Relaxed crystal structures

Mn3Al2Ge (C2/m), no spin, relaxed in r2SCAN:
{"group": "C2/m", "cell": {"a": 6.944, "b": 4.244, "c": 4.986, "beta": 85.07}, "sites": [["Mn", "2a", 0, 0, 0], ["Mn", "4i", 0.3625, 0, 0.6288], ["Al", "4i", 0.3242, 0, 0.1356], ["Ge", "2c", 0, 0, 0.5]]}

MnFeAl2 (P4/mmm), relaxed in r2SCAN:
{"group": "P4/mmm", "cell": {"a": 3.812, "c": 3.677}, "sites": [["Mn", "1a", 0, 0, 0], ["Fe", "1c", 0.5, 0.5, 0], ["Al", "2e", 0, 0.5, 0.5]]}
